Relaxed crystal structures

Co2Al2S5 (P2/c), relaxed in r2SCAN+rVV10:
{"group": "P2/c", "cell": {"a": 15.084, "b": 3.619, "c": 6.134, "beta": 97.83}, "sites": [["Co", "4g", 0.4476, 0.2415, 0.0596], ["Al", "4g", 0.1139, 0.2027, 0.6136], ["S", "2e", 0, 0.155, 0.25], ["S", "4g", 0.1839, 0.2909, 0.9746], ["S", "4g", 0.4006, 0.2662, 0.3808]]}

Co2Al2S5 (P-3m1), relaxed in r2SCAN+rVV10:
{"group": "P-3m1", "cell": {"a": 3.585, "c": 14.921}, "sites": [["S", "1b", 0, 0, 0.5], ["Co", "2d", "1/3", "2/3", 0.4048], ["S", "2d", "2/3", "1/3", 0.3221], ["Al", "2d", "2/3", "1/3", 0.1765], ["S", "2d", "1/3", "2/3", 0.1093]]}

Co2Al2S5 (I-4), relaxed in r2SCAN+rVV10:
{"group": "I-4", "cell": {"a": 15.809, "c": 10.02}, "sites": [["Co", "2b", 0, 0, 0.5], ["Co", "2c", 0, 0.5, 0.25], ["Co", "4e", 0, 0, 0.2428], ["Co", "8g", 0.3122, 0.892, -0.0036], ["Co", "8g", 0.2048, 0.1029, 0.2583], ["Co", "8g", 0.1516, 0.9494, 0.0005], ["Al", "8g", 0.2988, 0.1474, 0.8825], ["Al", "8g", 0.3544, 0.3, 0.1298], ["Al", "8g", 0.4499, 0.0991, 0.1242], ["Al", "8g", 0.4959, 0.2519, 0.8704], ["S", "8g", 0.1041, 0.0522, 0.1257], ["S", "8g", 0.4946, 0.2455, 0.114], ["S", "8g", 0.4467, 0.1064, 0.8835], ["S", "8g", 0.3516, 0.2922, 0.887], ["S", "8g", 0.3077, 0.1537, 0.1196], ["S", "8g", 0.105, 0.0522, 0.6288], ["S", "8g", 0.2562, -0.0006, 0.8714], ["S", "8g", 0.2033, 0.8447, 0.1277], ["S", "8g", 0.4083, 0.9523, 0.1343], ["S", "8g", 0.3577, 0.787, 0.8574]]}

Co2Al2S5 (R3m), relaxed in r2SCAN+rVV10:
{"group": "R3m", "cell": {"a": 7.07, "c": 87.168}, "sites": [["S", "9b", 0.833, 0.167, 0.9915], ["Co", "9b", 0.8351, 0.1649, 0.017], ["Co", "9b", 0.1599, 0.8401, 0.9813], ["S", "3a", 0, 0, 0.0269], ["S", "9b", 0.4972, 0.5028, 0.027], ["Co", "3a", 0, 0, 0.7044], ["Co", "3a", 0, 0, 0.0526], ["S", "3a", 0, 0, 0.7297], ["Al", "3a", 0, 0, 0.3767], ["S", "9b", 0.1785, 0.8215, 0.0607], ["Al", "9b", 0.4992, 0.5008, 0.077], ["S", "3a", 0, 0, 0.4251], ["S", "9b", 0.8235, 0.1765, 0.0929], ["Co", "3a", 0, 0, 0.1016], ["Co", "3a", 0, 0, 0.4515], ["S", "3a", 0, 0, 0.1278], ["Al", "3a", 0, 0, 0.7764], ["S", "9b", 0.5109, 0.4891, 0.1267], ["Al", "9b", 0.8333, 0.1667, 0.1426], ["S", "3a", 0, 0, 0.8241], ["S", "9b", 0.156, 0.844, 0.1584], ["Co", "3a", 0, 0, 0.5004], ["Co", "3a", 0, 0, 0.8504], ["S", "3a", 0, 0, 0.5266], ["Al", "3a", 0, 0, 0.1753], ["S", "9b", 0.8442, 0.1558, 0.1923], ["Al", "9b", 0.1666, 0.8334, 0.2081], ["S", "3a", 0, 0, 0.223], ["S", "9b", 0.4894, 0.5106, 0.2239], ["Co", "3a", 0, 0, 0.8993], ["Co", "3a", 0, 0, 0.2493], ["S", "3a", 0, 0, 0.9256], ["Al", "3a", 0, 0, 0.5741], ["S", "9b", 0.178, 0.822, 0.2577], ["Al", "9b", 0.4987, 0.5013, 0.2737], ["S", "3a", 0, 0, 0.6222], ["S", "9b", 0.8247, 0.1753, 0.2888], ["Co", "3a", 0, 0, 0.2953], ["Co", "3a", 0, 0, 0.6484], ["S", "3a", 0, 0, 0.3217]]}

Co2Al2S5 (I-4m2), relaxed in r2SCAN+rVV10:
{"group": "I-4m2", "cell": {"a": 7.07, "c": 50.012}, "sites": [["Co", "8g", 0.2476, 0.2476, 0], ["Co", "2b", 0, 0, 0.5], ["S", "8i", 0.2525, 0, 0.0264], ["S", "8i", 0.2534, 0, 0.5268], ["Co", "4e", 0, 0, 0.0514], ["Co", "4f", 0, 0.5, 0.5534], ["Al", "8i", 0.2483, 0, 0.5763], ["S", "8i", 0, 0.2317, 0.5784], ["S", "8i", 0, 0.2654, 0.0771], ["Co", "4e", 0, 0, 0.1044], ["Al", "8i", 0, 0.2472, 0.6268], ["S", "8i", 0.2334, 0, 0.6249], ["S", "8i", 0.2706, 0, 0.1285], ["Co", "4f", 0, 0.5, 0.1512], ["Al", "8i", 0.251, 0, 0.1762], ["S", "8i", 0, 0.2327, 0.1773], ["S", "8i", 0, 0.2659, 0.6749], ["Co", "4e", 0, 0, 0.7009], ["Al", "8i", 0, 0.2504, 0.2253], ["S", "8i", 0.2326, 0, 0.2241], ["S", "8i", 0.2674, 0, 0.7267], ["Co", "2d", 0, 0.5, 0.75]]}

Co2Al2S5 (C2), relaxed in r2SCAN+rVV10:
{"group": "C2", "cell": {"a": 5.231, "b": 25.895, "c": 5.23, "beta": 89.49}, "sites": [["Co", "2a", 0, 0, 0], ["Al", "2b", 0, 0.502, 0.5], ["Al", "2b", 0, 0.1009, 0.5], ["Co", "2b", 0, 0.7, 0.5], ["Al", "2a", 0, 0.2006, 0], ["Al", "2a", 0, 0.8008, 0], ["Co", "2a", 0, 0.3964, 0], ["Co", "2b", 0, 0.8981, 0.5], ["S", "4c", 0.256, 0.0515, 0.2461], ["S", "4c", 0.2505, 0.1482, 0.7563], ["S", "4c", 0.2451, 0.2509, 0.2514], ["S", "4c", 0.2484, 0.348, 0.7431], ["S", "4c", 0.2447, 0.449, 0.2519]]}

CoAl2S4 (I-4), relaxed in r2SCAN+rVV10:
{"group": "I-4", "cell": {"a": 5.247, "c": 10.326}, "sites": [["Co", "2a", 0, 0, 0], ["Al", "2b", 0, 0, 0.5], ["Al", "2c", 0, 0.5, 0.25], ["S", "8g", 0.2554, 0.25, 0.1284]]}

CoAl2S4 (I-42m), relaxed in r2SCAN+rVV10:
{"group": "I-42m", "cell": {"a": 5.147, "c": 10.667}, "sites": [["Co", "2a", 0, 0, 0], ["Al", "4d", 0, 0.5, 0.25], ["S", "8i", 0.2567, 0.2567, 0.1234]]}

Co2Al2S5 (P1), relaxed in r2SCAN+rVV10:
{"group": "P1", "cell": {"a": 5.229, "b": 6.359, "c": 46.671, "alpha": 89.56, "beta": 90.08, "gamma": 114.16}, "sites": [["Al", "1a", 0, 0, 0], ["Co", "1a", 0.617, 0.2019, 0.0484], ["Al", "1a", 0.9159, 0.8028, 0.0735], ["Al", "1a", 0.2171, 0.4036, 0.0983], ["Co", "1a", 0.8181, 0.605, 0.1486], ["Al", "1a", 0.119, 0.2063, 0.1736], ["Al", "1a", 0.4193, 0.8062, 0.1987], ["Co", "1a", 0.0206, 0.008, 0.2488], ["Al", "1a", 0.3212, 0.6091, 0.2739], ["Al", "1a", 0.6216, 0.209, 0.2989], ["Co", "1a", 0.2229, 0.4107, 0.349], ["Al", "1a", 0.5235, 0.0118, 0.3741], ["Al", "1a", 0.8238, 0.6117, 0.3991], ["Co", "1a", 0.4251, 0.8134, 0.4493], ["Al", "1a", 0.7256, 0.4145, 0.4744], ["Al", "1a", 0.026, 0.0145, 0.4994], ["Co", "1a", 0.6273, 0.2161, 0.5495], ["Al", "1a", 0.9278, 0.8173, 0.5746], ["Al", "1a", 0.2282, 0.417, 0.5997], ["Co", "1a", 0.8297, 0.6193, 0.6498], ["Al", "1a", 0.1305, 0.2206, 0.675], ["Al", "1a", 0.4295, 0.8209, 0.6997], ["Co", "1a", 0.0279, 0.0259, 0.7497], ["Al", "1a", 0.3272, 0.6155, 0.7743], ["Co", "1a", 0.6434, 0.2215, 0.8002], ["Co", "1a", 0.9346, 0.8198, 0.8255], ["Co", "1a", 0.2255, 0.4139, 0.8505], ["Co", "1a", 0.5239, 0.0131, 0.8749], ["Co", "1a", 0.8234, 0.6098, 0.8999], ["Co", "1a", 0.115, 0.2087, 0.9243], ["Co", "1a", 0.426, 0.8043, 0.9495], ["Co", "1a", 0.7154, 0.4038, 0.9739], ["S", "1a", 0.2124, 0.8929, 0.0358], ["S", "1a", 0.5134, 0.5087, 0.0606], ["S", "1a", 0.8146, 0.1005, 0.0871], ["S", "1a", 0.1256, 0.7092, 0.1109], ["S", "1a", 0.4149, 0.2975, 0.1359], ["S", "1a", 0.7158, 0.9111, 0.1609], ["S", "1a", 0.0172, 0.5033, 0.1872], ["S", "1a", 0.3277, 0.1121, 0.211], ["S", "1a", 0.6172, 0.7002, 0.2362], ["S", "1a", 0.9182, 0.3139, 0.2611], ["S", "1a", 0.2195, 0.9062, 0.2874], ["S", "1a", 0.53, 0.5148, 0.3113], ["S", "1a", 0.8195, 0.1029, 0.3364], ["S", "1a", 0.1204, 0.7166, 0.3613], ["S", "1a", 0.4217, 0.3088, 0.3877], ["S", "1a", 0.7321, 0.9174, 0.4115], ["S", "1a", 0.0217, 0.5057, 0.4367], ["S", "1a", 0.3226, 0.1194, 0.4616], ["S", "1a", 0.6239, 0.7116, 0.4879], ["S", "1a", 0.9344, 0.3203, 0.5118], ["S", "1a", 0.2238, 0.9084, 0.5369], ["S", "1a", 0.5247, 0.5219, 0.5619], ["S", "1a", 0.8261, 0.1143, 0.5882], ["S", "1a", 0.1367, 0.723, 0.612], ["S", "1a", 0.4259, 0.3114, 0.6373], ["S", "1a", 0.7277, 0.9255, 0.6621], ["S", "1a", 0.0277, 0.5176, 0.6884], ["S", "1a", 0.3403, 0.1269, 0.7124], ["S", "1a", 0.6293, 0.7172, 0.7374], ["S", "1a", 0.9281, 0.3248, 0.762], ["S", "1a", 0.2368, 0.9232, 0.7876], ["S", "1a", 0.532, 0.5184, 0.8125], ["S", "1a", 0.8292, 0.1158, 0.838], ["S", "1a", 0.1262, 0.7134, 0.8627], ["S", "1a", 0.4251, 0.3114, 0.8875], ["S", "1a", 0.7201, 0.9087, 0.9117], ["S", "1a", 0.0212, 0.5077, 0.9369], ["S", "1a", 0.3125, 0.1025, 0.9619], ["S", "1a", 0.609, 0.6966, 0.9869], ["S", "1a", 0.9165, 0.3082, 0.011]]}

Co2Al2S5 (Pm), relaxed in r2SCAN+rVV10:
{"group": "Pm", "cell": {"a": 6.277, "b": 3.59, "c": 15.071, "beta": 89.96}, "sites": [["S", "1a", 0, 0, 0], ["S", "1b", 0.4953, 0.5, -0.0016], ["Co", "1a", 0.3385, 0, 0.0569], ["Al", "1b", 0.8253, 0.5, 0.0515], ["S", "1a", 0.3278, 0, 0.2086], ["S", "1b", 0.8279, 0.5, 0.2057], ["Al", "1a", -0.0022, 0, 0.2915], ["Al", "1b", 0.4912, 0.5, 0.292], ["S", "1a", 0.6639, 0, 0.3748], ["S", "1b", 0.1585, 0.5, 0.3766], ["Co", "1a", 0.6563, 0, 0.5256], ["Co", "1b", 0.1586, 0.5, 0.527], ["S", "1a", -0.0104, 0, 0.581], ["S", "1b", 0.4905, 0.5, 0.5774], ["Al", "1a", -0.0047, 0, 0.7352], ["Co", "1b", 0.4839, 0.5, 0.7271], ["S", "1a", 0.327, 0, 0.7859], ["S", "1b", 0.8191, 0.5, 0.7857]]}

CoAl2S4 (P21/m), relaxed in r2SCAN+rVV10:
{"group": "P2_1/m", "cell": {"a": 6.258, "b": 3.574, "c": 12.233, "beta": 99.72}, "sites": [["Al", "2e", 0.757, 0.25, -0.0002], ["S", "2e", 0.4537, 0.25, 0.1061], ["S", "2e", 0.9493, 0.75, 0.1051], ["Al", "2e", 0.5189, 0.25, 0.2994], ["Co", "2e", 0.002, 0.75, 0.2947], ["S", "2e", 0.8702, 0.25, 0.3685], ["S", "2e", 0.3649, 0.75, 0.3639]]}

Co2Al2S5 (Pc), relaxed in r2SCAN+rVV10:
{"group": "Pc", "cell": {"a": 15.045, "b": 7.224, "c": 6.242, "beta": 90.1}, "sites": [["S", "2a", 0.9973, 0.1237, -0.0012], ["S", "2a", -0.001, 0.6266, 0], ["Co", "2a", 0.0556, 0.1205, 0.3281], ["Al", "2a", 0.051, 0.6271, 0.3364], ["S", "2a", 0.2075, 0.1248, 0.334], ["S", "2a", 0.2054, 0.6258, 0.3336], ["Al", "2a", 0.2913, 0.1217, 0.0034], ["Al", "2a", 0.2912, 0.6276, -0.0021], ["S", "2a", 0.3761, 0.1263, 0.6702], ["S", "2a", 0.3744, 0.624, 0.6653], ["Co", "2a", 0.5266, 0.1248, 0.6649], ["Co", "2a", 0.5255, 0.6224, 0.6689], ["S", "2a", 0.5804, 0.1272, 0.0016], ["S", "2a", 0.5776, 0.6261, 0.002], ["Al", "2a", 0.7349, 0.1272, -0.0013], ["Co", "2a", 0.7267, 0.6195, 0.0075], ["S", "2a", 0.7851, 0.1283, 0.3365], ["S", "2a", 0.7861, 0.6216, 0.3348]]}

Co2Al2S5 (Pmc21), relaxed in r2SCAN+rVV10:
{"group": "Pmc2_1", "cell": {"a": 3.589, "b": 6.278, "c": 30.203}, "sites": [["S", "2a", 0, 0.0095, 0], ["S", "2b", 0.5, 0.505, 0.9992], ["Co", "2a", 0, 0.3481, 0.0284], ["Al", "2b", 0.5, 0.835, 0.0257], ["S", "2a", 0, 0.3374, 0.104], ["S", "2b", 0.5, 0.8376, 0.1027], ["Al", "2a", 0, 1.0077, 0.1455], ["Al", "2b", 0.5, 0.501, 0.1457], ["S", "2a", 0, 0.6738, 0.187], ["S", "2b", 0.5, 0.1687, 0.188], ["Co", "2a", 0, 0.6662, 0.2622], ["Co", "2b", 0.5, 0.1691, 0.2631], ["S", "2a", 0, 0.9996, 0.2903], ["S", "2b", 0.5, 0.5012, 0.2886], ["Al", "2a", 0, 0.9958, 0.3675], ["Co", "2b", 0.5, 0.5086, 0.3639], ["S", "2a", 0, 0.6648, 0.3933], ["S", "2b", 0.5, 0.1715, 0.393]]}

Co2Al2S5 (Pm), relaxed in r2SCAN+rVV10:
{"group": "Pm", "cell": {"a": 6.282, "b": 3.591, "c": 60.151, "beta": 92.12}, "sites": [["S", "1a", 0, 0, 0], ["S", "1b", 0.5027, 0.5, -0.0006], ["Co", "1a", 0.6656, 0, 0.0139], ["Al", "1b", 0.1786, 0.5, 0.0129], ["S", "1a", 0.6871, 0, 0.0517], ["S", "1b", 0.1856, 0.5, 0.0516], ["Al", "1a", 0.3679, 0, 0.0729], ["Al", "1b", 0.8529, 0.5, 0.0727], ["S", "1a", 0.0352, 0, 0.0939], ["S", "1b", 0.5337, 0.5, 0.0938], ["Al", "1a", 0.0423, 0, 0.1326], ["Co", "1b", 0.5553, 0.5, 0.1317], ["S", "1a", 0.7182, 0, 0.1461], ["S", "1b", 0.2209, 0.5, 0.1455], ["S", "1a", 0.0615, 0, 0.1997], ["S", "1b", 0.564, 0.5, 0.1991], ["Co", "1a", 0.727, 0, 0.2136], ["Al", "1b", 0.2399, 0.5, 0.2127], ["S", "1a", 0.7485, 0, 0.2514], ["S", "1b", 0.2471, 0.5, 0.2513], ["Al", "1a", 0.4293, 0, 0.2726], ["Al", "1b", 0.9143, 0.5, 0.2724], ["S", "1a", 0.0966, 0, 0.2936], ["S", "1b", 0.5952, 0.5, 0.2935], ["Al", "1a", 0.1037, 0, 0.3323], ["Co", "1b", 0.6167, 0.5, 0.3314], ["S", "1a", 0.7796, 0, 0.3458], ["S", "1b", 0.2823, 0.5, 0.3452], ["S", "1a", 0.1229, 0, 0.3994], ["S", "1b", 0.6255, 0.5, 0.3988], ["Co", "1a", 0.7885, 0, 0.4133], ["Al", "1b", 0.3014, 0.5, 0.4124], ["S", "1a", 0.81, 0, 0.4511], ["S", "1b", 0.3085, 0.5, 0.451], ["Al", "1a", 0.4908, 0, 0.4723], ["Al", "1b", 0.9758, 0.5, 0.4721], ["S", "1a", 0.158, 0, 0.4933], ["S", "1b", 0.6566, 0.5, 0.4932], ["Al", "1a", 0.1651, 0, 0.532], ["Co", "1b", 0.6781, 0.5, 0.5311], ["S", "1a", 0.8409, 0, 0.5455], ["S", "1b", 0.3437, 0.5, 0.5449], ["S", "1a", 0.1835, 0, 0.5991], ["S", "1b", 0.6879, 0.5, 0.5985], ["Co", "1a", 0.8494, 0, 0.6132], ["Al", "1b", 0.3633, 0.5, 0.6119], ["S", "1a", 0.8689, 0, 0.651], ["S", "1b", 0.3707, 0.5, 0.6505], ["Al", "1a", 0.5476, 0, 0.672], ["Al", "1b", 0.0403, 0.5, 0.6719], ["S", "1a", 0.2201, 0, 0.6927], ["S", "1b", 0.7169, 0.5, 0.6932], ["Co", "1a", 0.2336, 0, 0.7303], ["Co", "1b", 0.7325, 0.5, 0.7307], ["S", "1a", 0.9058, 0, 0.7435], ["S", "1b", 0.4045, 0.5, 0.7436], ["Co", "1a", 0.9198, 0, 0.7808], ["Co", "1b", 0.4199, 0.5, 0.7808], ["S", "1a", 0.5928, 0, 0.7938], ["S", "1b", 0.0925, 0.5, 0.7937], ["Co", "1a", 0.609, 0, 0.8311], ["Co", "1b", 0.1094, 0.5, 0.8309], ["S", "1a", 0.2811, 0, 0.8439], ["S", "1b", 0.783, 0.5, 0.844], ["Co", "1a", 0.301, 0, 0.8812], ["Co", "1b", 0.7967, 0.5, 0.8812], ["S", "1a", 0.9718, 0, 0.8947], ["S", "1b", 0.4714, 0.5, 0.8942], ["Al", "1a", 0.9807, 0, 0.9333], ["Co", "1b", 0.4921, 0.5, 0.9316], ["S", "1a", 0.6544, 0, 0.9463], ["S", "1b", 0.161, 0.5, 0.9461]]}

Co2Al2S5 (R3m), relaxed in r2SCAN+rVV10:
{"group": "R3m", "cell": {"a": 7.027, "c": 85.985}, "sites": [["S", "9b", 0.8333, 0.1667, 0.9915], ["Co", "9b", 0.8331, 0.1669, 0.0167], ["Co", "9b", 0.4956, 0.5044, -0.0005], ["S", "3a", 0, 0, 0.0239], ["S", "9b", 0.496, 0.504, 0.025], ["Co", "3a", 0, 0, 0.7005], ["Co", "3a", 0, 0, 0.0496], ["S", "3a", 0, 0, 0.7266], ["Al", "3a", 0, 0, 0.3757], ["S", "9b", 0.1765, 0.8235, 0.0585], ["Al", "9b", 0.5009, 0.4991, 0.0749], ["S", "3a", 0, 0, 0.4231], ["S", "9b", 0.8234, 0.1766, 0.091], ["Co", "3a", 0, 0, 0.1], ["Co", "3a", 0, 0, 0.4498], ["S", "3a", 0, 0, 0.1265], ["Al", "3a", 0, 0, 0.7749], ["S", "9b", 0.5106, 0.4894, 0.1253], ["Al", "9b", 0.8333, 0.1667, 0.1416], ["S", "3a", 0, 0, 0.8232], ["S", "9b", 0.1563, 0.8437, 0.1576], ["Co", "3a", 0, 0, 0.4999], ["Co", "3a", 0, 0, 0.8499], ["S", "3a", 0, 0, 0.5264], ["Al", "3a", 0, 0, 0.1749], ["S", "9b", 0.844, 0.156, 0.192], ["Al", "9b", 0.1665, 0.8335, 0.2083], ["S", "3a", 0, 0, 0.2233], ["S", "9b", 0.4896, 0.5104, 0.2242], ["Co", "3a", 0, 0, 0.8998], ["Co", "3a", 0, 0, 0.2501], ["S", "3a", 0, 0, 0.9262], ["Al", "3a", 0, 0, 0.5749], ["S", "9b", 0.178, 0.822, 0.2586], ["Al", "9b", 0.5024, 0.4976, 0.275], ["S", "3a", 0, 0, 0.6232], ["S", "9b", 0.8245, 0.1755, 0.2907], ["Co", "3a", 0, 0, 0.2967], ["Co", "3a", 0, 0, 0.6488], ["S", "3a", 0, 0, 0.3227]]}

Co2Al2S5 (C2), relaxed in r2SCAN:
{"group": "C2", "cell": {"a": 5.261, "b": 25.992, "c": 5.266, "beta": 89.51}, "sites": [["Co", "2a", 0, 0, 0], ["Al", "2b", 0, 0.5019, 0.5], ["Al", "2b", 0, 0.1009, 0.5], ["Co", "2b", 0, 0.7, 0.5], ["Al", "2a", 0, 0.2006, 0], ["Al", "2a", 0, 0.8009, 0], ["Co", "2a", 0, 0.3966, 0], ["Co", "2b", 0, 0.8984, 0.5], ["S", "4c", 0.2542, 0.0512, 0.2488], ["S", "4c", 0.2476, 0.1486, 0.754], ["S", "4c", 0.2474, 0.2505, 0.2483], ["S", "4c", 0.2509, 0.3485, 0.7457], ["S", "4c", 0.2439, 0.4493, 0.2522]]}

Co2Al2S5 (P3m1), relaxed in r2SCAN+rVV10:
{"group": "P3m1", "cell": {"a": 3.599, "c": 14.815}, "sites": [["Co", "1a", 0, 0, 0], ["Co", "1b", "1/3", "2/3", 0.1058], ["Al", "1a", 0, 0, 0.4253], ["Al", "1b", "1/3", "2/3", 0.6728], ["S", "1a", 0, 0, 0.1524], ["S", "1a", 0, 0, 0.5727], ["S", "1b", "1/3", "2/3", 0.9545], ["S", "1c", "2/3", "1/3", 0.3597], ["S", "1c", "2/3", "1/3", 0.7474]]}
